Triclinic Ag4In4Te7Se from first principles

Ag4In4Te7Se was derived from AgInTe2 (Pna21; itself a constructed crystal) by rearranging the Ag and In atoms into a pattern of space group P21, then replacing 12.5% of the Te by Se in an ordered pattern.

Method
r2SCAN: meta-GGA DFT (VASP), gave the structure
HSE06: hybrid DFT (VASP), at the r2SCAN geometry
PBEsol: plane-wave DFT (VASP), relaxed for itself
MACE-MPA-0: machine-learned potential, relaxed for itself

Computing times, on virtual CPUs of a shared Intel Xeon server
Method | k-points | One run
r2SCAN (VASP) | 4×3×4 | not given
r2SCAN (GPAW) | 4×3×4 | 29 min on 8 CPUs
PBEsol (VASP) | 4×3×4 | not given
MS0 (VASP) | 4×3×4 | not given
HSE12s (VASP) | 2×2×2 | not given
HSE06 (VASP) | 2×2×2 | not given
MACE-MPA-0 | n/a | under 1 s on 1 CPU
One run is the wall time to compute the 16-atom cell from scratch, at fixed geometry with those k-points, plus any analysis of its bands, orbitals and charges, which differs between methods.

Spin-orbit coupling is left out of the properties listed below, though the crystal holds Te.

Structure
The crystal is triclinic (P1). Its primitive cell in extended XYZ format, in Å:
16
Lattice="7.8547 0.0184 -0.0107 -0.0131 9.1235 -0.0206 -0.0102 -0.017 7.4724" pbc="T T T"
Ag 0.752 1.076 7.45
Ag 7.184 7.863 3.65
Ag 3.09 5.759 3.727
Ag 4.731 7.961 7.37
In 4.57 3.451 0.107
In 0.668 5.756 7.342
In 7.363 3.473 3.854
In 3.389 1.06 3.757
Se 0.608 5.662 4.691
Te 7.299 3.415 0.959
Te 3.38 1.086 0.928
Te 4.592 7.899 4.627
Te 0.702 1.063 4.663
Te 7.301 7.996 0.898
Te 3.291 5.774 0.935
Te 4.613 3.508 4.694

Properties
Method | Band gap (eV) | Formation energy (eV/atom) | Volume per atom (Å³) | Bulk modulus (GPa)
r2SCAN | 0.27 | −0.356 | 33.47 | n/a
HSE06 | 0.67 | n/a | n/a | n/a
PBEsol | 0.00 | −0.202 | 32.40 | n/a
MACE-MPA-0 | n/a | −0.304 | 34.40 | 34

The r2SCAN gap is so narrow that the bands may be crossed or inverted.

Stability
At 0 K, MACE-MPA-0 finds no imaginary vibration in a supercell of 64 atoms.